Relaxed crystal structures

CsCa(CO3)F (P-62m), relaxed in r2SCAN:
{"group": "P-62m", "cell": {"a": 9.282, "c": 4.549}, "sites": [["Cs", "3f", 0.279, 0, 0], ["Ca", "3g", 0.6135, 0, 0.5], ["C", "1b", 0, 0, 0.5], ["C", "2d", "1/3", "2/3", 0.5], ["O", "3g", 0.8614, 0, 0.5], ["O", "6k", 0.2068, 0.5183, 0.5], ["F", "3f", 0.6158, 0, 0]]}

RbCa(CO3)F (P-62m), relaxed in r2SCAN:
{"group": "P-62m", "cell": {"a": 9.164, "c": 4.433}, "sites": [["Rb", "3f", 0.2813, 0, 0], ["Ca", "3g", 0.6126, 0, 0.5], ["C", "1b", 0, 0, 0.5], ["C", "2d", "1/3", "2/3", 0.5], ["O", "3g", 0.8599, 0, 0.5], ["O", "6k", 0.2054, 0.516, 0.5], ["F", "3f", 0.6152, 0, 0]]}
